Relaxed surfaces of MgAl2Si2 (P-3m1)

Miller indices refer to the conventional cell with roughly a = 4.1 Å, c = 6.7 Å. A slab's termination, or an adsorbate's site, needn't be the most stable one. Unless it was free, the lattice is the bulk crystal's, which may come from another functional.

A (0001) slab (8 Al, 4 Mg and 8 Si atoms), relaxed in RPBE:
20
Lattice="4.1098 0 0 0 7.1185 0 0 0 27.7993" pbc="T T F"
Mg 0 7.013 7.695
Si 2.055 1.137 8.773
Si 0 4.707 8.825
Al 0 2.375 9.523
Al 2.055 5.858 9.717
Al 2.055 1.12 11.433
Al 0 4.79 11.463
Si 0 2.369 12.144
Si 2.055 5.92 12.36
Mg 0 0.054 13.911
Mg 2.055 3.505 13.888
Si 0 4.758 15.439
Si 2.055 1.19 15.656
Al 2.055 5.887 16.336
Al 0 2.439 16.366
Al 0 4.82 18.083
Al 2.055 1.184 18.276
Si 0 2.422 19.026
Si 2.055 5.971 18.974
Mg 2.055 3.665 20.104

A (0001) slab with F added as an adsorbate (16 Al, 1 F, 8 Mg and 16 Si atoms), relaxed in RPBE with the first 22 atoms held:
41
Lattice="4.1098 7.1185 0 -4.1098 7.1185 0 0 0 27.7993" pbc="T T F"
Mg 0 7.013 6.445
Mg 0 14.132 6.445
Si -2.055 8.256 7.523
Si 2.055 8.256 7.523
Si 0 4.707 7.575
Si 0 11.825 7.575
Al 0 2.375 8.273
Al 0 9.494 8.273
Al -2.055 5.858 8.467
Al 2.055 5.858 8.467
Al 0 4.79 10.213
Al -2.055 8.239 10.183
Al 2.055 8.239 10.183
Al 0 11.909 10.213
Si 0 2.369 10.894
Si 0 9.488 10.894
Si -2.055 5.92 11.11
Si 2.055 5.92 11.11
Mg -2.055 10.624 12.638
Mg 2.055 10.624 12.638
Mg 0 0.054 12.661
Mg 0 7.173 12.661
Si 0.001 4.739 14.157
Si 0 11.884 14.237
Si -1.969 8.316 14.4
Si 1.966 8.318 14.398
Al -0.001 2.361 15.037
Al -2.042 5.905 15.141
Al 2.042 5.907 15.141
Al -0.001 9.614 15.319
Al 0.001 4.727 16.751
Al 0 11.997 16.926
Al -1.923 8.319 17.098
Al 1.924 8.319 17.093
Si 0.001 2.288 17.554
Si -1.992 5.941 17.748
Si 1.994 5.942 17.748
Si 0.002 9.712 18.013
Mg -1.569 3.73 19.18
Mg 1.571 3.731 19.181
F 0.001 3.872 20.381

A (0001) slab with F added as an adsorbate (16 Al, 1 F, 8 Mg and 16 Si atoms), relaxed in RPBE with the first 22 atoms held:
41
Lattice="4.1098 7.1185 0 -4.1098 7.1185 0 0 0 27.7993" pbc="T T F"
Mg 0 7.013 6.445
Mg 0 14.132 6.445
Si -2.055 8.256 7.523
Si 2.055 8.256 7.523
Si 0 4.707 7.575
Si 0 11.825 7.575
Al 0 2.375 8.273
Al 0 9.494 8.273
Al -2.055 5.858 8.467
Al 2.055 5.858 8.467
Al 0 4.79 10.213
Al -2.055 8.239 10.183
Al 2.055 8.239 10.183
Al 0 11.909 10.213
Si 0 2.369 10.894
Si 0 9.488 10.894
Si -2.055 5.92 11.11
Si 2.055 5.92 11.11
Mg -2.055 10.624 12.638
Mg 2.055 10.624 12.638
Mg 0 0.054 12.661
Mg 0 7.173 12.661
Si -0.002 4.748 14.197
Si 0.003 11.864 14.193
Si -2.059 8.322 14.437
Si 2.064 8.31 14.367
Al -2.056 5.892 15.139
Al 2.057 5.897 15.14
Al -0.015 2.434 15.202
Al 0.021 9.542 15.177
Al -0.011 11.917 16.845
Al 0 4.808 16.853
Al 2.071 8.302 17.024
Al -2.062 8.321 17.097
Si 2.052 5.946 17.731
Si 0.002 2.449 17.815
Si -2.064 5.953 17.753
Si 0.006 9.543 17.776
Mg -2.076 3.639 18.987
Mg 2.09 3.702 19.27
F -1.832 10.727 21.053

A (0001) slab (16 Al, 8 Mg and 16 Si atoms), relaxed in RPBE with the first 22 atoms held:
40
Lattice="4.1098 7.1185 0 -4.1098 7.1185 0 0 0 27.7993" pbc="T T F"
Mg 0 7.013 6.445
Mg 0 14.132 6.445
Si -2.055 8.256 7.523
Si 2.055 8.256 7.523
Si 0 4.707 7.575
Si 0 11.825 7.575
Al 0 2.375 8.273
Al 0 9.494 8.273
Al -2.055 5.858 8.467
Al 2.055 5.858 8.467
Al 0 4.79 10.213
Al -2.055 8.239 10.183
Al 2.055 8.239 10.183
Al 0 11.909 10.213
Si 0 2.369 10.894
Si 0 9.488 10.894
Si -2.055 5.92 11.11
Si 2.055 5.92 11.11
Mg -2.055 10.624 12.638
Mg 2.055 10.624 12.638
Mg 0 0.054 12.661
Mg 0 7.173 12.661
Si 0 4.758 14.184
Si -0.001 11.875 14.184
Si -2.056 8.305 14.408
Si 2.056 8.306 14.405
Al -0.001 2.44 15.12
Al -2.055 5.883 15.087
Al 2.054 5.885 15.089
Al 0 9.558 15.111
Al 0.001 4.817 16.828
Al -0.001 11.939 16.824
Al -2.048 8.305 17.025
Al 2.048 8.305 17.023
Si -2.056 5.97 17.721
Si 2.056 5.971 17.724
Si 0 2.414 17.774
Si 0 9.554 17.775
Mg -2.05 3.666 18.858
Mg 2.05 3.667 18.86
